Relaxed point defects in Al5O3N3 (Pmm2)

Each is one defect in a periodic cell, named by the atoms that it adds and removes. Nearby atoms may have rearranged, and its site needn't be the most stable one. Unless it was free, the lattice is the bulk crystal's, which may come from another functional.

One interstitial N atom (Al40N25O24, charge +2, atomic moments summing to 0.7 μB), loosely relaxed in r2SCAN:
89
Lattice="-6.1171 0 -8.7376 -6.1171 0 8.7376 -6.1171 9.2857 0" pbc="T T T"
O -7.626 2.884 -7.748
O -10.691 6.411 -7.75
Al -7.641 1.547 -6.576
Al -10.727 7.681 -6.497
N -6.125 1.547 -5.479
N -9.174 1.576 -5.507
N -9.173 7.712 -5.458
N -12.25 7.716 -5.445
O -9.182 4.687 -5.127
Al -6.066 3.157 -4.479
Al -6.113 0 -4.382
Al -9.173 3.145 -4.443
Al -9.172 9.282 -4.361
Al -12.246 6.17 -4.343
Al -9.173 6.177 -4.332
O -10.737 2.915 -3.503
O -7.59 2.944 -3.535
O -4.566 2.906 -3.444
O -13.825 6.4 -3.45
O -10.715 6.429 -3.387
O -7.628 6.425 -3.392
N -7.661 0.038 -3.264
N -4.595 0.04 -3.267
Al -7.421 1.655 -2.368
Al -10.883 1.614 -2.336
Al -4.566 1.6 -2.183
Al -13.783 7.726 -2.214
Al -10.718 7.769 -2.199
Al -7.628 7.765 -2.201
N -9.087 2.216 -1.476
N -12.221 1.631 -1.095
N -6.126 1.632 -1.094
N -3.055 1.606 -1.113
N -15.294 7.648 -1.117
N -12.254 7.72 -1.142
N -9.173 7.735 -1.147
N -6.093 7.717 -1.141
N -9.39 1.267 -0.809
O -12.173 4.665 -0.681
O -6.176 4.664 -0.688
O -9.176 4.62 -0.14
Al -6.122 0.006 -0.049
Al -3.058 0.032 -0.04
Al -3.057 3.117 0.045
Al -15.292 6.094 0.031
Al -12.238 6.198 0.019
Al -6.109 6.195 0.019
Al -9.174 6.295 0.034
Al -12.164 3.162 0.093
Al -6.187 3.166 0.094
Al -15.301 8.966 0.187
O -4.606 2.886 0.989
O -13.775 6.421 0.984
O -10.726 6.506 0.987
O -7.621 6.502 0.989
N -4.595 0.033 1.053
N -1.524 0.029 1.056
N -16.858 9.21 1.133
N -13.738 9.232 1.109
O -10.72 2.899 1.212
O -7.622 2.911 1.218
Al -9.173 3.871 1.397
Al -10.721 1.441 2.212
Al -7.624 1.452 2.212
Al -4.592 1.549 2.162
Al -13.743 7.695 2.231
Al -10.72 7.815 2.175
Al -7.628 7.811 2.178
N -9.175 7.724 3.223
N -9.172 1.545 3.25
N -6.103 1.548 3.264
O -9.171 4.533 3.264
N -12.221 7.724 3.282
O -12.125 4.693 3.558
O -6.209 4.682 3.591
Al -9.175 6.126 4.238
Al -3.058 0.016 4.331
Al -9.169 3.08 4.341
Al -6.149 3.144 4.289
Al -6.116 -0.001 4.356
Al -12.22 6.173 4.378
O -7.663 2.902 5.301
O -10.645 6.391 5.282
N -7.634 0.036 5.471
N -4.571 0.018 5.468
Al -10.685 7.713 6.52
Al -7.657 1.597 6.557
O -9.173 4.607 7.991
Al -6.111 0.001 8.696

One interstitial N atom (Al40N25O24, charge -2, atomic moments summing to 0.8 μB), relaxed in r2SCAN:
89
Lattice="-6.1171 0 -8.7376 -6.1171 0 8.7376 -6.1171 9.2857 0" pbc="T T T"
Al -6.108 0.009 -8.711
O -7.645 2.843 -7.766
O -10.704 6.445 -7.739
Al -7.648 1.554 -6.526
Al -10.694 7.734 -6.5
N -9.16 1.607 -5.457
N -6.133 1.604 -5.458
N -9.159 7.677 -5.456
N -12.229 7.718 -5.44
O -9.936 4.643 -5.205
N -7.709 4.642 -4.964
Al -9.172 0.031 -4.359
Al -6.12 0.029 -4.356
Al -9.054 3.305 -4.424
Al -6.249 3.279 -4.414
Al -9.053 5.981 -4.423
Al -9.171 9.253 -4.359
Al -12.206 6.155 -4.298
O -10.668 2.872 -3.359
O -10.665 6.412 -3.358
O -7.639 2.786 -3.288
O -4.606 2.829 -3.346
O -13.762 6.445 -3.345
O -7.638 6.499 -3.289
N -10.704 9.272 -3.256
N -13.764 9.274 -3.248
Al -4.599 1.531 -2.171
Al -10.684 1.559 -2.18
Al -13.762 7.748 -2.159
Al -10.683 7.726 -2.18
Al -7.644 1.504 -2.135
Al -7.642 7.781 -2.135
N -12.222 1.574 -1.086
N -9.178 1.559 -1.06
N -6.112 1.551 -1.059
N -3.063 1.564 -1.078
N -15.296 7.721 -1.079
N -12.221 7.711 -1.086
N -9.177 7.724 -1.06
N -6.11 7.734 -1.059
O -12.221 4.642 -0.66
O -9.173 4.642 -0.63
O -6.122 4.642 -0.629
Al -3.064 0.002 0.028
Al -12.228 3.105 0.042
Al -3.066 3.103 0.044
Al -15.298 6.181 0.043
Al -12.225 6.179 0.042
Al -15.298 9.281 0.029
Al -12.224 9.276 0.027
Al -9.173 3.1 0.061
Al -6.119 3.097 0.056
Al -9.171 6.184 0.061
Al -6.117 6.188 0.056
O -10.706 2.845 1.006
O -7.646 2.839 1.013
O -4.589 2.839 0.999
O -13.76 6.442 0.972
O -10.704 6.438 1.006
O -7.643 6.445 1.014
N -10.704 0.001 1.141
N -1.528 0.003 1.125
N -13.761 9.282 1.125
N -10.704 9.283 1.142
Al -10.713 1.547 2.238
Al -7.646 1.534 2.236
Al -4.579 1.55 2.238
Al -13.764 7.73 2.212
Al -10.712 7.737 2.238
Al -7.645 7.751 2.236
N -9.18 1.566 3.296
N -6.113 1.566 3.299
N -12.25 7.679 3.28
N -9.18 7.717 3.296
O -11.462 4.642 3.724
O -8.943 4.641 3.71
O -6.279 4.643 3.724
Al -12.368 6.004 4.322
Al -9.216 3.139 4.435
Al -6.091 3.13 4.438
Al -9.216 6.142 4.435
Al -12.236 9.254 4.381
O -7.647 2.839 5.393
O -10.721 6.454 5.393
N -7.645 0.01 5.49
N -4.586 0.012 5.482
Al -7.647 1.536 6.579
Al -10.714 7.752 6.567
O -9.183 4.642 8.081

One interstitial Al atom (Al41N24O24, charge +3), loosely relaxed in r2SCAN:
89
Lattice="-6.1171 0 -8.7376 -6.1171 0 8.7376 -6.1171 9.2857 0" pbc="T T T"
Al -12.231 9.276 -8.717
O -7.647 2.852 -7.748
O -10.717 6.381 -7.739
Al -7.647 1.527 -6.547
Al -10.71 7.727 -6.531
N -6.129 1.574 -5.45
N -12.232 7.688 -5.455
N -9.165 1.574 -5.45
N -9.163 7.685 -5.449
O -9.096 4.629 -4.975
Al -9.258 3.08 -4.362
Al -6.037 3.079 -4.362
Al -9.253 6.18 -4.36
Al -12.229 9.265 -4.371
Al -9.18 9.281 -4.372
Al -12.248 6.154 -4.31
O -13.762 6.434 -3.354
N -7.646 0.028 -3.268
O -10.71 2.849 -3.345
O -4.584 2.848 -3.346
O -10.706 6.41 -3.345
N -10.704 9.272 -3.265
O -7.646 3.087 -3.124
O -7.645 6.171 -3.127
Al -10.719 1.508 -2.162
Al -4.575 1.508 -2.162
Al -10.718 7.75 -2.162
Al -13.763 7.752 -2.157
Al -7.647 1.477 -2.119
Al -7.645 4.629 -2.094
Al -7.646 7.785 -2.117
N -12.235 1.547 -1.083
N -3.058 1.546 -1.083
N -9.181 1.578 -1.083
N -6.113 1.578 -1.084
N -15.292 7.71 -1.082
N -12.234 7.711 -1.082
N -9.18 7.68 -1.083
N -6.111 7.68 -1.084
O -8.97 4.63 -0.863
O -6.321 4.629 -0.862
O -12.137 4.629 -0.695
Al -12.241 3.101 0.029
Al -3.052 3.099 0.03
Al -15.284 6.157 0.03
Al -12.24 6.159 0.029
Al -15.295 9.268 0.02
Al -12.232 9.269 0.021
Al -9.178 9.276 0.021
Al -9.191 3.071 0.059
Al -6.104 3.069 0.06
Al -9.188 6.188 0.06
Al -6.102 6.188 0.06
O -10.692 2.878 0.999
O -7.647 2.889 0.988
O -4.602 2.878 0.999
O -13.762 6.406 0.991
O -10.69 6.382 0.999
O -7.645 6.37 0.988
N -7.647 0.002 1.117
N -16.822 9.272 1.123
N -10.705 9.271 1.123
N -7.646 9.257 1.117
Al -10.7 1.532 2.205
Al -7.647 1.539 2.213
Al -4.595 1.531 2.206
Al -13.763 7.732 2.191
Al -10.699 7.727 2.207
Al -7.646 7.72 2.214
N -9.178 1.572 3.282
N -6.116 1.572 3.283
N -12.246 7.685 3.289
N -9.177 7.688 3.283
O -9.205 4.63 3.696
O -6.084 4.629 3.697
O -12.312 4.629 3.762
Al -9.161 3.105 4.427
Al -6.134 3.105 4.428
Al -12.156 6.179 4.378
Al -9.159 6.154 4.428
Al -12.23 9.28 4.366
Al -9.18 9.265 4.366
O -7.648 2.827 5.384
O -10.701 6.409 5.393
N -13.764 9.232 5.469
N -10.705 9.272 5.473
Al -7.647 1.508 6.581
Al -10.69 7.75 6.576
O -9.273 4.628 8.044

One interstitial Al atom (Al41N24O24, charge +2, atomic moments summing to 0.5 μB), loosely relaxed in r2SCAN:
89
Lattice="-6.1171 0 -8.7376 -6.1171 0 8.7376 -6.1171 9.2857 0" pbc="T T T"
Al -12.231 9.283 -8.717
O -7.647 2.858 -7.744
O -10.714 6.389 -7.735
Al -7.647 1.538 -6.538
Al -10.708 7.73 -6.527
N -12.233 7.694 -5.454
N -9.168 1.575 -5.447
N -6.126 1.574 -5.447
N -9.167 7.685 -5.447
O -9.134 4.63 -5.045
Al -9.247 3.098 -4.355
Al -6.049 3.097 -4.354
Al -9.245 6.161 -4.355
Al -12.229 9.268 -4.365
Al -9.18 9.276 -4.366
Al -12.25 6.154 -4.319
O -10.721 2.847 -3.355
O -4.573 2.846 -3.355
O -13.762 6.421 -3.357
O -10.72 6.411 -3.355
N -7.646 0.006 -3.263
N -10.705 9.272 -3.259
O -7.648 3.028 -3.184
O -7.645 6.232 -3.184
Al -10.716 1.515 -2.162
Al -4.578 1.514 -2.162
Al -13.762 7.737 -2.157
Al -10.714 7.743 -2.162
Al -7.647 1.472 -2.126
Al -7.645 4.63 -2.106
Al -7.645 7.787 -2.127
N -12.235 1.556 -1.082
N -9.181 1.568 -1.077
N -6.113 1.567 -1.077
N -3.059 1.556 -1.082
N -15.291 7.702 -1.081
N -12.234 7.703 -1.082
N -9.18 7.691 -1.078
N -6.111 7.691 -1.077
O -8.97 4.63 -0.815
O -6.321 4.629 -0.814
O -12.147 4.63 -0.692
Al -12.24 3.103 0.036
Al -3.054 3.103 0.037
Al -15.286 6.155 0.037
Al -12.238 6.156 0.038
Al -15.295 9.261 0.021
Al -12.231 9.262 0.022
Al -9.179 9.283 0.021
Al -9.186 3.069 0.068
Al -6.109 3.068 0.069
Al -9.182 6.191 0.069
Al -6.107 6.191 0.069
O -10.695 2.871 1.003
O -7.648 2.869 1.003
O -4.599 2.87 1.003
O -13.762 6.401 0.995
O -10.693 6.389 1.003
O -7.645 6.39 1.003
N -16.822 9.272 1.124
N -13.763 9.273 1.12
N -10.705 9.272 1.125
N -7.646 9.272 1.119
Al -10.702 1.529 2.21
Al -7.647 1.523 2.216
Al -4.592 1.529 2.211
Al -13.762 7.722 2.201
Al -10.7 7.73 2.211
Al -7.645 7.736 2.216
N -9.177 1.565 3.283
N -6.117 1.564 3.283
N -12.241 7.684 3.291
N -9.175 7.694 3.283
O -12.276 4.629 3.694
O -9.192 4.629 3.686
O -6.1 4.629 3.686
Al -9.16 3.105 4.419
Al -6.135 3.105 4.419
Al -12.163 6.16 4.383
Al -9.157 6.154 4.42
Al -12.229 9.276 4.372
Al -9.18 9.27 4.372
O -7.648 2.838 5.381
O -10.688 6.411 5.383
N -13.763 9.253 5.474
N -10.704 9.272 5.478
Al -7.647 1.522 6.581
Al -10.693 7.743 6.576
O -9.262 4.629 8.046

O in place of one Al atom (Al39N24O25, charge +1), loosely relaxed in r2SCAN:
88
Lattice="-6.1171 0 -8.7376 -6.1171 0 8.7376 -6.1171 9.2857 0" pbc="T T T"
O -6.101 0.008 -8.332
O -10.723 6.447 -7.753
O -7.631 2.844 -7.748
Al -7.599 1.622 -6.477
Al -10.756 7.663 -6.478
N -9.152 1.566 -5.479
N -9.203 7.719 -5.482
N -6.119 1.604 -5.389
N -12.234 7.683 -5.391
O -9.178 4.641 -5.083
Al -15.28 9.284 -4.374
Al -9.189 9.284 -4.373
Al -6.118 0 -4.328
Al -9.165 3.122 -4.338
Al -6.119 3.143 -4.25
Al -12.234 6.142 -4.253
Al -9.188 6.161 -4.34
O -10.691 2.847 -3.421
O -7.662 6.436 -3.425
O -7.664 2.862 -3.339
O -4.574 2.862 -3.34
O -13.778 6.423 -3.341
O -10.689 6.422 -3.342
N -7.654 0 -3.248
N -4.581 -0.001 -3.248
Al -10.694 1.538 -2.206
Al -7.657 7.742 -2.207
Al -7.655 1.53 -2.148
Al -4.582 1.531 -2.148
Al -13.771 7.753 -2.149
Al -10.696 7.753 -2.149
N -12.236 1.828 -1.258
N -6.117 7.451 -1.266
N -9.201 1.569 -1.087
N -6.118 1.561 -1.082
N -3.036 1.569 -1.088
N -15.317 7.716 -1.089
N -12.234 7.722 -1.083
N -9.151 7.715 -1.089
O -9.178 4.642 -0.673
O -6.12 4.591 -0.679
O -12.237 4.691 -0.68
Al -9.24 -0.001 -0.043
Al -2.99 -0.001 -0.041
Al -9.183 3.113 0.041
Al -3.054 3.113 0.04
Al -12.237 3.162 0.025
Al -6.117 6.124 0.019
Al -15.299 6.172 0.038
Al -9.168 6.172 0.04
Al -12.235 9.284 0.005
Al -6.118 3.082 0.06
Al -12.234 6.202 0.059
O -10.725 2.841 0.989
O -7.66 2.846 0.998
O -4.578 2.846 0.998
O -13.775 6.437 0.997
O -10.693 6.438 0.997
O -7.627 6.444 0.987
N -13.83 9.284 1.093
N -10.641 9.285 1.092
N -10.928 0.004 1.167
N -1.317 0.004 1.17
Al -7.664 1.533 2.195
Al -4.572 1.533 2.195
Al -13.781 7.75 2.194
Al -10.687 7.751 2.194
Al -10.755 1.625 2.264
Al -7.595 7.667 2.256
N -6.118 1.564 3.246
N -12.234 7.719 3.244
N -9.201 1.565 3.259
N -9.148 7.719 3.254
O -12.235 4.634 3.697
O -9.174 4.641 3.654
O -6.117 4.65 3.697
Al -9.19 3.123 4.4
Al -6.118 3.104 4.385
Al -12.233 6.18 4.384
Al -9.16 6.161 4.395
Al -12.234 9.284 4.35
O -7.663 2.847 5.316
O -10.686 6.434 5.312
N -13.768 9.284 5.451
N -10.701 9.284 5.451
Al -7.66 1.539 6.532
Al -10.694 7.741 6.529
O -9.18 4.642 8.063

O in place of one Al atom (Al39N24O25, charge -1), loosely relaxed in r2SCAN:
88
Lattice="-6.1171 0 -8.7376 -6.1171 0 8.7376 -6.1171 9.2857 0" pbc="T T T"
O -10.724 6.425 -7.759
O -7.63 2.854 -7.74
Al -7.613 1.549 -6.533
Al -10.75 7.702 -6.544
N -9.16 1.577 -5.463
N -12.244 7.693 -5.452
N -9.213 7.723 -5.495
N -6.114 1.596 -5.422
O -9.188 4.642 -5.09
Al -9.162 3.117 -4.354
Al -9.205 6.171 -4.364
Al -12.236 9.283 -4.37
Al -9.184 9.283 -4.37
Al -6.117 3.123 -4.285
Al -12.243 6.158 -4.315
O -10.67 2.858 -3.418
O -7.654 2.859 -3.354
O -13.768 6.424 -3.369
O -10.715 6.427 -3.376
O -7.705 6.432 -3.44
O -4.582 2.853 -3.347
N -13.763 9.279 -3.268
N -10.711 9.278 -3.265
Al -10.701 1.538 -2.199
Al -7.65 1.526 -2.166
Al -4.58 1.52 -2.156
Al -13.775 7.746 -2.169
Al -10.704 7.743 -2.166
Al -7.628 7.722 -2.176
N -12.211 1.833 -1.272
N -6.127 7.466 -1.271
N -9.181 1.565 -1.098
N -6.119 1.551 -1.091
N -3.049 1.56 -1.094
N -15.304 7.708 -1.103
N -12.243 7.712 -1.095
N -9.182 7.703 -1.103
O -9.174 4.636 -0.687
O -6.112 4.571 -0.664
O -12.233 4.68 -0.647
Al -12.219 3.119 0.018
Al -9.175 3.108 0.035
Al -3.037 3.097 0.043
Al -15.313 6.171 0.03
Al -9.167 6.169 0.029
Al -6.131 6.154 -0.049
Al -15.327 9.277 -0.043
Al -12.244 9.275 0.001
Al -9.133 9.27 -0.019
Al -6.109 3.069 0.066
Al -12.239 6.196 0.062
O -11.986 0.434 0.562
O -7.652 2.832 1.002
O -4.57 2.829 1.003
O -10.687 2.882 1.009
O -13.782 6.441 0.998
O -10.697 6.436 0.999
O -7.643 6.397 0.99
N -13.806 9.282 1.099
N -10.702 9.274 1.099
N -10.726 0.052 1.196
N -7.759 9.264 1.257
Al -7.658 1.529 2.211
Al -4.57 1.519 2.207
Al -13.782 7.75 2.202
Al -10.702 7.745 2.205
Al -7.641 7.691 2.203
Al -10.716 1.62 2.25
N -9.178 1.582 3.29
N -6.116 1.564 3.267
N -12.246 7.709 3.265
N -9.173 7.691 3.271
O -12.235 4.642 3.718
O -9.167 4.628 3.672
O -6.124 4.631 3.705
Al -9.175 3.113 4.422
Al -6.114 3.096 4.424
Al -12.244 6.181 4.434
Al -9.172 6.159 4.392
Al -12.237 9.278 4.375
Al -9.171 9.277 4.355
O -7.662 2.848 5.346
O -10.673 6.421 5.315
N -13.776 9.277 5.458
N -10.695 9.279 5.453
Al -7.629 1.521 6.567
Al -10.745 7.726 6.559
O -9.172 4.632 8.068

O in place of one Al atom (Al39N24O25, charge -3), loosely relaxed in r2SCAN:
88
Lattice="-6.1171 0 -8.7376 -6.1171 0 8.7376 -6.1171 9.2857 0" pbc="T T T"
O -7.639 2.892 -7.721
O -10.715 6.403 -7.682
Al -7.631 1.516 -6.566
Al -10.718 7.808 -6.553
N -9.161 1.603 -5.44
N -6.118 1.601 -5.444
N -12.233 7.714 -5.44
N -9.187 7.711 -5.447
O -9.168 4.66 -5.052
Al -9.168 0.01 -4.381
Al -6.117 0.014 -4.379
Al -9.159 3.124 -4.339
Al -6.119 3.118 -4.322
Al -12.232 6.195 -4.316
Al -9.185 6.196 -4.34
O -10.657 2.881 -3.407
O -7.639 2.867 -3.352
O -4.599 2.867 -3.353
O -13.759 6.438 -3.353
O -10.706 6.438 -3.353
O -7.692 6.476 -3.42
N -7.643 0.005 -3.261
N -4.592 0.005 -3.261
Al -7.658 1.533 -2.161
Al -4.579 1.534 -2.161
Al -10.738 1.558 -2.159
Al -13.782 7.763 -2.153
Al -10.684 7.763 -2.153
Al -7.582 7.792 -2.132
N -6.115 6.984 -1.356
N -12.235 1.905 -1.289
N -6.118 1.53 -1.096
N -9.173 1.585 -1.097
N -3.064 1.585 -1.097
N -15.311 7.728 -1.087
N -12.233 7.723 -1.092
N -9.156 7.728 -1.086
O -6.117 4.484 -0.591
O -12.234 4.723 -0.614
O -9.155 4.657 -0.63
Al -9.232 0.017 0.034
Al -3.001 0.018 0.035
Al -12.236 3.134 -0.003
Al -12.234 9.272 0.016
Al -6.118 2.976 0.104
Al -9.201 3.104 0.05
Al -3.036 3.104 0.051
Al -15.323 6.205 0.053
Al -12.232 6.233 0.089
Al -9.142 6.206 0.054
Al -6.115 5.993 0.16
O -7.672 2.819 1.024
O -4.565 2.819 1.025
O -10.715 2.892 1.016
O -13.782 6.466 1.015
O -10.683 6.465 1.015
N -7.623 0.006 1.11
N -4.611 0.005 1.11
O -7.632 6.403 1.055
N -10.551 0.014 1.235
N -1.683 0.014 1.234
Al -10.721 1.516 2.172
Al -7.671 1.514 2.233
Al -4.564 1.514 2.233
Al -13.782 7.779 2.222
Al -10.684 7.779 2.223
Al -7.631 7.809 2.184
N -9.192 1.604 3.297
N -6.118 1.591 3.284
N -12.233 7.729 3.278
N -9.162 7.71 3.29
O -6.118 4.649 3.733
O -12.234 4.671 3.749
O -9.184 4.659 3.686
Al -9.183 0.011 4.357
Al -6.117 0.021 4.381
Al -9.196 3.124 4.399
Al -9.163 6.196 4.398
Al -6.119 3.112 4.464
Al -12.233 6.213 4.46
O -7.697 2.881 5.331
O -10.656 6.476 5.317
N -7.662 0.021 5.445
N -4.572 0.021 5.444
Al -7.615 1.559 6.58
Al -10.767 7.791 6.604
O -12.232 8.555 7.61
O -9.196 4.656 8.107

O in place of one Al atom (Al39N24O25, charge -5), loosely relaxed in r2SCAN:
88
Lattice="-6.1171 0 -8.7376 -6.1171 0 8.7376 -6.1171 9.2857 0" pbc="T T T"
O -7.864 3.045 -7.714
O -10.717 6.315 -7.714
Al -7.484 1.459 -6.833
Al -10.691 7.685 -6.54
N -9.117 1.548 -5.532
N -6.119 1.518 -5.433
N -12.233 7.604 -5.436
N -9.166 7.648 -5.401
O -9.128 4.659 -5.111
Al -9.066 3.081 -4.482
Al -6.119 3.043 -4.401
Al -12.235 9.259 -4.423
Al -12.234 6.11 -4.268
Al -9.167 6.142 -4.305
O -10.422 2.83 -3.437
O -7.607 2.843 -3.402
O -4.631 2.841 -3.402
O -7.668 6.384 -3.366
O -13.771 6.397 -3.335
O -10.696 6.396 -3.335
N -13.751 9.259 -3.277
N -10.719 9.257 -3.278
Al -7.644 1.523 -2.208
Al -4.595 1.521 -2.209
Al -10.631 1.553 -2.211
Al -13.767 7.743 -2.172
Al -10.702 7.743 -2.171
Al -7.628 7.726 -2.139
N -12.238 2.229 -1.812
N -6.116 7.46 -1.247
N -9.129 1.554 -1.088
N -6.119 1.551 -1.128
N -3.108 1.554 -1.091
N -15.264 7.687 -1.109
N -12.235 7.713 -1.094
N -9.203 7.686 -1.109
O -6.116 4.569 -0.67
O -9.077 4.667 -0.742
O -12.228 4.687 -0.549
Al -6.117 0.007 0.004
Al -12.244 3.032 -0.038
Al -9.103 3.14 0.024
Al -6.118 3.054 0.04
Al -3.135 3.14 0.018
Al -6.115 6.148 -0.013
Al -15.319 6.173 0.037
Al -9.148 6.173 0.039
Al -15.268 9.251 0.031
Al -9.203 9.251 0.029
Al -12.233 6.213 0.103
O -12.235 1.491 0.746
O -7.594 2.832 1.013
O -4.639 2.832 1.013
O -10.483 3.046 1.039
O -7.631 6.32 1.023
O -13.791 6.461 1.013
O -10.675 6.463 1.013
N -7.575 0.011 1.122
N -4.661 0.012 1.122
N -16.512 9.108 1.241
N -7.962 9.113 1.242
Al -10.869 1.459 1.904
Al -7.657 7.688 2.196
Al -13.79 7.778 2.227
Al -10.677 7.779 2.228
Al -7.645 1.536 2.258
Al -4.592 1.536 2.259
N -9.238 1.542 3.203
N -9.183 7.649 3.336
N -12.234 7.688 3.301
N -6.119 1.559 3.388
O -9.223 4.66 3.627
O -12.236 4.626 3.719
O -6.12 4.491 4.034
Al -9.205 0.002 4.315
Al -3.03 0.004 4.314
Al -9.292 3.079 4.25
Al -9.183 6.143 4.431
Al -12.234 9.271 4.423
Al -12.233 6.154 4.458
Al -6.119 3.007 4.918
O -7.936 2.827 5.296
O -10.682 6.386 5.371
N -13.806 9.251 5.475
N -10.664 9.254 5.476
Al -7.725 1.552 6.522
Al -10.722 7.729 6.598
O -9.27 4.668 7.992

O in place of one Al atom (Al39N24O25, charge -2, atomic moments summing to 0.8 μB), loosely relaxed in r2SCAN:
88
Lattice="-6.1171 0 -8.7376 -6.1171 0 8.7376 -6.1171 9.2857 0" pbc="T T T"
O -7.625 2.84 -7.752
O -10.721 6.412 -7.75
Al -7.615 1.495 -6.577
Al -10.723 7.686 -6.523
N -9.163 1.579 -5.465
N -12.248 7.691 -5.465
N -9.19 7.701 -5.466
N -6.123 1.581 -5.435
O -9.177 4.649 -5.089
Al -3.072 0.005 -4.381
Al -9.16 3.113 -4.372
Al -12.241 9.281 -4.384
Al -6.128 3.109 -4.317
Al -12.249 6.159 -4.33
Al -9.191 6.167 -4.342
O -10.653 2.864 -3.429
O -7.654 2.858 -3.367
O -4.601 2.855 -3.366
O -13.768 6.417 -3.373
O -10.722 6.424 -3.382
O -7.697 6.426 -3.41
N -13.765 9.277 -3.274
N -10.719 9.278 -3.275
Al -7.657 1.528 -2.178
Al -4.592 1.526 -2.173
Al -10.723 1.551 -2.191
Al -13.775 7.742 -2.178
Al -10.711 7.744 -2.175
Al -7.63 7.741 -2.162
N -12.24 1.888 -1.343
N -6.127 7.467 -1.263
N -9.177 1.564 -1.102
N -6.127 1.553 -1.102
N -3.074 1.564 -1.108
N -15.293 7.705 -1.105
N -12.247 7.716 -1.101
N -9.198 7.702 -1.112
O -9.163 4.641 -0.687
O -6.109 4.575 -0.65
O -12.23 4.692 -0.626
Al -12.217 3.101 -0.017
Al -9.175 3.109 0.032
Al -3.032 3.086 0.04
Al -15.312 6.172 0.034
Al -9.167 6.177 0.029
Al -6.133 6.161 -0.035
Al -15.28 9.275 -0.036
Al -12.246 9.279 0
Al -9.171 9.271 -0.013
Al -6.107 3.065 0.065
Al -12.238 6.207 0.07
O -11.778 0.466 0.687
O -7.65 2.828 0.999
O -4.57 2.824 1.002
O -10.678 2.895 0.998
O -10.695 6.447 1.003
O -7.647 6.389 0.994
O -13.783 6.45 1.004
N -13.771 9.279 1.108
N -10.744 9.277 1.101
N -7.891 9.244 1.257
N -16.637 9.279 1.263
Al -7.664 1.528 2.217
Al -4.576 1.513 2.211
Al -10.744 1.577 2.192
Al -7.662 7.72 2.182
Al -13.772 7.753 2.216
Al -10.701 7.756 2.213
N -9.196 1.59 3.278
N -6.122 1.566 3.28
N -12.241 7.707 3.284
N -9.183 7.683 3.291
O -12.243 4.647 3.723
O -9.192 4.641 3.657
O -6.126 4.622 3.713
Al -9.177 9.281 4.349
Al -9.2 3.116 4.387
Al -9.182 6.162 4.396
Al -12.24 9.283 4.388
Al -6.122 3.092 4.452
Al -12.241 6.179 4.453
O -7.706 2.864 5.317
O -10.674 6.414 5.339
N -13.788 9.283 5.457
N -10.695 9.281 5.46
Al -7.643 1.547 6.556
Al -10.744 7.737 6.572
O -9.172 4.63 8.08

O in place of one Al atom (Al39N24O25, charge -4, atomic moments summing to 0.8 μB), loosely relaxed in r2SCAN:
88
Lattice="-6.1171 0 -8.7376 -6.1171 0 8.7376 -6.1171 9.2857 0" pbc="T T T"
O -7.82 3.019 -7.732
O -10.718 6.335 -7.724
Al -7.498 1.486 -6.778
Al -10.693 7.67 -6.533
N -9.108 1.553 -5.535
N -6.118 1.534 -5.416
N -12.234 7.619 -5.448
N -9.168 7.66 -5.42
O -9.125 4.665 -5.12
Al -9.067 3.093 -4.474
Al -6.119 3.06 -4.374
Al -12.234 9.266 -4.408
Al -12.234 6.112 -4.27
Al -9.165 6.147 -4.312
O -10.429 2.83 -3.442
O -7.612 2.85 -3.391
O -4.626 2.849 -3.391
O -7.666 6.394 -3.368
O -13.774 6.407 -3.347
O -10.693 6.406 -3.346
N -13.753 9.262 -3.276
N -10.716 9.262 -3.275
Al -10.629 1.548 -2.225
Al -7.642 1.526 -2.204
Al -4.594 1.526 -2.203
Al -13.766 7.743 -2.172
Al -10.702 7.742 -2.172
Al -7.628 7.732 -2.143
N -12.236 2.192 -1.794
N -6.117 7.49 -1.225
N -6.118 1.547 -1.121
N -9.136 1.552 -1.09
N -3.101 1.551 -1.09
N -15.269 7.691 -1.106
N -12.234 7.704 -1.093
N -9.199 7.691 -1.106
O -6.117 4.57 -0.672
O -9.086 4.662 -0.737
O -12.234 4.655 -0.553
Al -12.237 2.991 -0.045
Al -9.117 3.135 0.021
Al -6.119 3.056 0.044
Al -3.12 3.134 0.02
Al -6.117 6.146 -0.02
Al -15.313 6.169 0.034
Al -9.155 6.169 0.034
Al -15.255 9.258 0.004
Al -12.235 9.283 0.004
Al -9.214 9.258 0.005
Al -12.234 6.185 0.093
O -12.234 1.406 0.784
O -7.608 2.83 1.011
O -4.629 2.829 1.011
O -10.531 3.021 1.01
O -7.633 6.336 1.013
O -13.788 6.452 1.008
O -10.68 6.453 1.008
N -7.588 0.004 1.126
N -4.648 0.004 1.126
N -16.509 9.14 1.252
N -7.961 9.14 1.252
Al -10.854 1.488 1.961
Al -7.658 7.671 2.204
Al -13.778 7.763 2.225
Al -10.69 7.764 2.224
Al -7.644 1.54 2.26
Al -4.592 1.539 2.26
N -9.245 1.552 3.203
N -12.234 7.684 3.298
N -9.182 7.661 3.317
N -6.118 1.559 3.383
O -9.229 4.665 3.618
O -12.235 4.628 3.717
O -6.119 4.498 4.021
Al -9.203 0.006 4.319
Al -3.031 0.007 4.319
Al -9.288 3.093 4.263
Al -9.185 6.147 4.425
Al -12.234 9.269 4.417
Al -12.234 6.153 4.454
Al -6.119 3.013 4.904
O -7.926 2.829 5.295
O -10.684 6.395 5.369
N -13.806 9.251 5.467
N -10.663 9.252 5.467
Al -7.726 1.548 6.512
Al -10.723 7.733 6.594
O -9.265 4.661 8.001
